Relaxed structures from a DFT study of Ga on Ge's site in free-standing monolayer GeSe (puckered)

They can include metastable forms and reference structures, such as a clean host or a free molecule. Learned potentials proposed many of the starting structures, and made any amorphous part.

A slab (GaGe49Se50, charge -1), relaxed in rev-vdW-DF2:
100
Lattice="19.7983 0 0 0 21.4263 0 0 0 19" pbc="T T F"
Se 9.895 2.566 8.121
Se 13.863 2.566 8.12
Se 1.98 6.82 8.131
Se 9.896 6.842 8.108
Se 13.862 6.842 8.108
Se 5.943 6.851 8.114
Se 17.815 6.851 8.114
Ge 11.879 8.595 8.148
Se 1.98 11.135 8.105
Se 5.927 11.134 8.091
Se 9.893 11.143 8.074
Se 13.865 11.143 8.074
Se 17.831 11.134 8.091
Ge 7.918 12.894 8.144
Ge 11.879 12.909 8.141
Ge 15.84 12.894 8.144
Se 1.98 15.441 8.11
Se 5.921 15.43 8.091
Se 9.891 15.401 8.051
Se 13.867 15.402 8.051
Se 17.837 15.43 8.091
Ge 11.879 17.145 8.127
Se 5.949 19.698 8.088
Se 9.911 19.686 8.082
Se 13.847 19.686 8.082
Se 17.809 19.698 8.088
Ge 7.916 0.011 8.17
Ge 11.879 0.017 8.156
Ge 15.843 0.011 8.17
Se 1.98 2.537 8.15
Se 5.928 2.524 8.173
Se 17.831 2.524 8.172
Ge 0.059 4.252 8.206
Ge 3.902 4.252 8.206
Ge 7.885 4.292 8.196
Ge 11.879 4.318 8.179
Ge 15.873 4.292 8.196
Ge 0.004 8.582 8.172
Ge 3.955 8.582 8.172
Ge 7.911 8.602 8.159
Ge 15.847 8.602 8.159
Ge 0.005 12.893 8.164
Ge 3.955 12.893 8.164
Ge 0.003 17.206 8.195
Ge 3.957 17.206 8.195
Ge 7.902 17.187 8.158
Ge 15.856 17.188 8.159
Se 1.98 19.726 8.167
Ge 0.018 0.077 8.296
Ge 3.942 0.076 8.296
Ge 9.906 2.159 10.632
Ge 13.852 2.159 10.632
Ge 5.927 6.465 10.637
Ge 9.891 6.463 10.627
Ge 13.867 6.463 10.627
Ge 17.831 6.464 10.637
Ge 1.98 10.745 10.621
Ge 5.942 10.755 10.608
Ge 9.904 10.771 10.591
Ge 13.855 10.771 10.591
Ge 17.816 10.755 10.608
Ge 1.98 15.044 10.621
Ge 5.941 15.043 10.605
Ge 9.892 15.049 10.572
Ge 13.866 15.049 10.572
Ge 17.817 15.043 10.606
Se 11.879 17.512 10.646
Ge 9.899 19.273 10.597
Ge 13.86 19.273 10.597
Ge 5.919 19.359 10.614
Ge 17.839 19.359 10.614
Se 7.962 0.374 10.695
Se 11.879 0.406 10.674
Se 15.796 0.374 10.695
Ge 5.944 2.086 10.693
Ge 17.814 2.086 10.692
Se 3.975 4.721 10.728
Se 7.923 4.714 10.702
Se 11.879 4.711 10.693
Se 15.835 4.713 10.702
Se 19.783 4.72 10.728
Ge 1.98 6.447 10.66
Se 3.962 8.996 10.687
Se 7.926 9.013 10.673
Se 11.879 9.012 10.658
Se 15.832 9.013 10.672
Se 19.796 8.996 10.687
Se 0.003 13.285 10.68
Se 3.956 13.285 10.68
Se 7.912 13.281 10.658
Se 11.879 13.288 10.653
Se 15.846 13.28 10.658
Se 7.934 17.538 10.667
Se 15.825 17.538 10.667
Se 3.966 17.565 10.713
Se 19.791 17.564 10.713
Ge 1.979 19.319 10.672
Se 4.052 0.313 10.8
Se 19.706 0.313 10.8
Ga 1.98 2.247 10.949
